Relaxed structures: HfTaSe

One point defect at a time was put into HfTaSe: Hf vacancy; Se interstitial. The perfect cell has 24 atoms. Its lattice was held, and the atoms relaxed.

A neutral Hf vacancy in HfTaSe (P4/nmm), 24-atom cell, relaxed in r2SCAN+D3(BJ):
{"group": "I4mm", "cell": {"a": 6.957, "c": 19.565}, "sites": [["Hf", "2a", 0, 0, 0.6311], ["Hf", "4b", 0, 0.5, 0.1297], ["Hf", "8c", 0.2499, 0.2499, 0.8752], ["Se", "2a", 0, 0, 0.3204], ["Se", "2a", 0, 0, 0.8158], ["Se", "4b", 0, 0.5, 0.3191], ["Se", "8c", 0.2448, 0.2448, 0.1757], ["Ta", "2a", 0, 0, 0.4662], ["Ta", "2a", 0, 0, 0.9621], ["Ta", "4b", 0, 0.5, 0.4662], ["Ta", "8c", 0.2467, 0.2467, 0.0367]]}

A neutral Hf vacancy in HfTaSe (P4/nmm), 24-atom cell, relaxed in rVV10:
{"group": "I4mm", "cell": {"a": 7.04, "c": 20.068}, "sites": [["Hf", "2a", 0, 0, 0.6292], ["Hf", "4b", 0, 0.5, 0.127], ["Hf", "8c", 0.2498, 0.2498, 0.8774], ["Se", "2a", 0, 0, 0.32], ["Se", "2a", 0, 0, 0.8162], ["Se", "4b", 0, 0.5, 0.3197], ["Se", "8c", 0.2446, 0.2446, 0.1752], ["Ta", "2a", 0, 0, 0.4656], ["Ta", "2a", 0, 0, 0.9628], ["Ta", "4b", 0, 0.5, 0.4665], ["Ta", "8c", 0.248, 0.248, 0.0363]]}

A neutral Se interstitial in HfTaSe (P4/nmm), 24-atom cell, relaxed in r2SCAN+D3(BJ):
{"group": "Imm2", "cell": {"a": 6.957, "b": 6.957, "c": 19.565}, "sites": [["Hf", "4c", 0.2441, 0.5, 0.8652], ["Hf", "4c", 0.2449, 0, 0.8695], ["Hf", "4d", 0, 0.2498, 0.6255], ["Hf", "4d", 0, 0.2524, 0.1348], ["Se", "2b", 0, 0.5, 0.4629], ["Se", "4c", 0.2429, 0, 0.6861], ["Se", "4c", 0.2443, 0.5, 0.6857], ["Se", "4d", 0, 0.2458, 0.8146], ["Se", "4d", 0, 0.2504, 0.3097], ["Ta", "4c", 0.2276, 0, 0.0426], ["Ta", "4c", 0.235, 0.5, 0.0429], ["Ta", "4d", 0, 0.1762, 0.4608], ["Ta", "4d", 0, 0.2511, 0.9631]]}

A neutral Se interstitial in HfTaSe (P4/nmm), 24-atom cell, relaxed in rVV10:
{"group": "Imm2", "cell": {"a": 7.04, "b": 7.04, "c": 20.068}, "sites": [["Hf", "4c", 0.243, 0.5, 0.8712], ["Hf", "4c", 0.2438, 0, 0.8678], ["Hf", "4d", 0, 0.2477, 0.1322], ["Hf", "4d", 0, 0.25, 0.6236], ["Se", "2a", 0, 0, 0.463], ["Se", "4c", 0.2433, 0.5, 0.6855], ["Se", "4c", 0.2446, 0, 0.685], ["Se", "4d", 0, 0.2496, 0.3108], ["Se", "4d", 0, 0.2534, 0.8141], ["Ta", "4c", 0.2266, 0.5, 0.0423], ["Ta", "4c", 0.2347, 0, 0.0427], ["Ta", "4d", 0, 0.2485, 0.963], ["Ta", "4d", 0, 0.3233, 0.4621]]}
